Relaxed structures from a DFT study of the aqueous cleavage of the Si-O bond of Si(OH)2-O in the ring Si(OH)2O(SiH2O)4 (a cluster model of SiO2) by OH⁻; 3 further explicit waters

They can include metastable forms and fragments. Learned potentials proposed many of the starting structures.

The reactants' complex (17 H, 11 O and 5 Si atoms, charge -1, singlet), relaxed in B3LYP-D4 in a continuum of water:
33
pbc="F F F"
O -0.904 -0.766 0.683
Si -1.024 0.797 0.447
O -2.372 1.491 1.075
O -1.055 1.228 -1.144
Si -0.845 0.855 -2.712
O 0.393 -0.198 -2.919
Si 1.595 -1.198 -2.469
O 2.478 -0.524 -1.252
Si 3.396 0.8 -0.911
O 2.434 2.053 -0.496
Si 1.432 2.677 0.65
O 0.293 1.591 1.073
O -1.953 -2.429 -1.109
O 1.493 -1.782 1.282
O -3.231 0.448 3.447
O -1.957 -1.869 2.829
H -1.528 -1.469 2.011
H -2.707 1.147 1.941
H -0.511 2.098 -3.437
H -2.069 0.232 -3.257
H 2.469 -1.41 -3.64
H 1.045 -2.463 -1.949
H 4.272 0.437 0.22
H 4.154 1.194 -2.115
H 0.821 3.886 0.061
H 2.222 2.994 1.857
H -1.543 -1.805 -0.445
H -1.201 -2.878 -1.521
H 2.037 -1.505 0.528
H -2.822 -0.449 3.326
H -4.187 0.292 3.454
H 0.597 -1.396 1.07
H -1.222 -2.082 3.423

The products' complex (17 H, 11 O and 5 Si atoms, charge -1, singlet), relaxed in B3LYP-D4 in a continuum of water:
33
pbc="F F F"
O -1.123 -1.191 -2.832
Si -0.712 0.006 -1.793
O 0.879 0.378 -1.888
O -1.543 1.312 -2.318
Si -1.951 2.855 -1.973
O -2.139 3.058 -0.357
Si -1.461 2.92 1.125
O 0.142 2.651 0.955
Si 1.578 2.168 1.581
O 1.372 0.951 2.647
Si 0.8 -0.604 2.809
O 0.559 -1.298 1.386
O 2.436 -1.284 -0.462
O -0.046 -3.556 -2.096
O -1.167 -0.344 -0.274
O -0.125 -3.727 0.619
H -0.747 -2.084 -2.607
H 1.516 -0.225 -1.417
H -0.885 3.76 -2.455
H -3.246 3.147 -2.615
H -1.671 4.199 1.835
H -2.088 1.799 1.853
H 2.43 1.744 0.454
H 2.182 3.301 2.313
H 1.821 -1.314 3.626
H -0.454 -0.491 3.605
H 1.771 -1.343 0.29
H -0.064 -3.623 -1.104
H 0.893 -3.593 -2.333
H -0.486 -0.694 0.394
H 2.451 -2.168 -0.86
H 0.11 -2.821 0.979
H -1.035 -3.887 0.912

An intermediate (17 H, 11 O and 5 Si atoms, charge -1, singlet), relaxed in B3LYP-D4 in a continuum of water:
33
pbc="F F F"
O 0.18 3.161 0.979
Si 0.547 1.66 0.309
O 1.976 0.877 0.774
O 1.393 2.419 -1.071
Si 1.28 2.046 -2.64
O 1.516 0.436 -2.945
Si 0.984 -1.071 -2.614
O 1.512 -1.577 -1.157
Si 1.688 -2.207 0.328
O 0.495 -1.725 1.357
Si 0.188 -0.503 2.446
O -0.245 0.876 1.716
O -0.526 0.963 -0.771
O -2.88 1.388 2.054
O -2.843 -0.443 -0.089
O -1.996 -2.963 0.801
H 0.47 3.882 0.403
H 2.696 1.018 0.145
H -0.015 2.444 -3.244
H 2.376 2.741 -3.359
H 1.594 -1.956 -3.631
H -0.488 -1.157 -2.681
H 1.548 -3.676 0.22
H 3.01 -1.842 0.87
H -0.966 -0.979 3.241
H 1.374 -0.36 3.319
H -1.259 0.408 -0.428
H -1.895 1.305 1.962
H -3.091 2.269 1.709
H -3.022 0.112 0.701
H -2.621 -1.337 0.255
H -1.088 -2.657 1.004
H -1.894 -3.551 0.037
